Relaxed structures: In0.875Ga0.125As/Al0.5Ga0.5As0.75Sb0.25 on In0.375Al0.625As(001)

Each layer is strained to the substrate's lattice, and an alloy is one quasirandom cell.

Bulk Al0.5Ga0.5As0.75Sb0.25, strained in its (001) plane (8 Al, 12 As, 8 Ga and 4 Sb atoms), relaxed in r2SCAN+rVV10:
32
Lattice="8.235 0 0 0 8.235 0 0 0 11.4722" pbc="T T T"
Al 0.124 0.103 0.744
Al 4.001 8.234 0.665
Al 0.014 4.027 0.827
Ga 4.093 4.115 0.751
As 2.083 0.017 2.191
Sb 6.162 0.008 2.173
As 2.072 4.104 2.18
As 6.158 4.096 2.184
Ga 2.062 6.167 3.548
Al 2.075 2.069 3.566
Ga 6.157 2.138 3.678
Ga 6.176 6.085 3.656
As 0.044 2.078 4.99
As 4.071 2.075 4.989
As 0.048 6.156 4.992
As 4.073 6.16 4.992
Al 0.105 -0.001 6.364
Ga 4.035 0.015 6.357
Ga 0.105 4.119 6.396
Ga 4.015 4.103 6.372
As 2.077 0.018 7.855
Sb 6.165 0.018 7.861
As 2.077 4.1 7.855
Sb 6.16 4.099 7.861
Al 2.147 6.16 9.201
Al 2.072 2.077 9.288
Ga 6.065 6.176 9.4
Al 6.174 2.058 9.502
As 0.063 2.086 10.778
As 4.063 2.075 10.785
Sb 0.037 6.161 10.773
As 4.047 6.157 10.782

A superlattice of the two layers (12 Al, 43 As, 15 Ga, 21 In and 5 Sb atoms), relaxed in r2SCAN:
96
Lattice="8.235 0 0 0 8.235 0 0 0 35.9699" pbc="T T T"
In 8.231 0.005 0.671
In 0.027 4.109 0.728
Ga 4.095 4.123 0.738
In 4.119 8.225 0.704
As 2.155 4.108 2.245
As 6.085 4.119 2.186
As 2.047 0.011 2.283
As 6.186 0.001 2.273
In 6.16 2.083 3.833
In 2.068 6.169 3.846
In 6.164 6.155 3.826
In 2.074 2.068 3.889
As 4.124 6.18 5.436
As 8.226 6.169 5.421
As 4.145 2.057 5.48
As 8.208 2.065 5.456
In 4.145 4.139 7.044
In 8.206 4.136 7.043
In 4.144 8.214 7.051
In 8.203 8.215 7.052
As 2.067 0.003 8.611
As 2.06 4.117 8.586
As 6.174 4.216 8.689
As 6.161 8.136 8.712
In 2.086 2.076 10.19
In 6.157 2.07 10.186
In 2.08 6.162 10.185
Ga 6.16 6.162 10.189
As 8.138 6.181 11.634
As 0.002 2.047 11.732
As 4.216 6.093 11.722
As 4.125 2.149 11.824
Ga 4.154 4.144 13.249
In 8.206 4.141 13.258
In 4.136 8.212 13.283
In 8.218 8.206 13.285
As 2.162 4.149 14.691
As 6.08 4.125 14.782
As 2.061 8.214 14.857
As 6.176 8.231 14.893
In 2.085 2.123 16.349
In 6.155 2.09 16.428
In 2.081 6.118 16.399
In 6.157 6.149 16.439
As 0.03 2.107 17.988
As 4.092 2.087 18.034
As 0.018 6.135 18.007
As 4.102 6.149 18.05
Al 0.101 0.004 19.294
Al 4.017 0.002 19.349
Al 0.002 4.119 19.423
Ga 4.119 4.116 19.456
As 2.042 0.002 20.795
As 2.049 4.119 20.81
Sb 6.191 8.232 20.82
As 6.189 4.116 20.853
Al 2.045 2.065 22.18
Ga 2.057 6.171 22.194
Ga 6.187 2.135 22.317
Ga 6.181 6.093 22.327
As 4.065 2.073 23.598
As 4.069 6.164 23.645
As 0.052 2.077 23.652
As 0.054 6.159 23.657
Al 0.109 0.001 25.024
Ga 4.034 0.026 25
Ga 4.015 4.094 25.014
Ga 0.108 4.119 25.057
As 2.08 0.02 26.508
Sb 6.164 0.022 26.515
As 2.081 4.096 26.513
Sb 6.16 4.094 26.522
Al 2.068 2.072 27.946
Al 2.144 6.163 27.854
Ga 6.064 6.179 28.059
Al 6.177 2.052 28.169
As 4.056 2.07 29.438
Sb 0.041 6.173 29.445
As 4.039 6.16 29.434
As 0.069 2.07 29.452
Al 3.991 8.234 30.797
Al 0.135 0.103 30.926
Ga 4.079 4.114 30.868
Al 0.022 4.024 30.955
Sb 6.135 0.013 32.316
As 2.075 4.093 32.324
As 6.148 4.093 32.275
As 2.112 0.018 32.377
Ga 2.081 6.141 33.721
Al 2.102 2.085 33.756
Ga 6.118 2.164 33.798
Ga 6.155 6.061 33.761
As 0.007 2.085 35.061
As 0.011 6.146 35.073
As 4.097 2.172 35.214
As 4.107 6.06 35.174
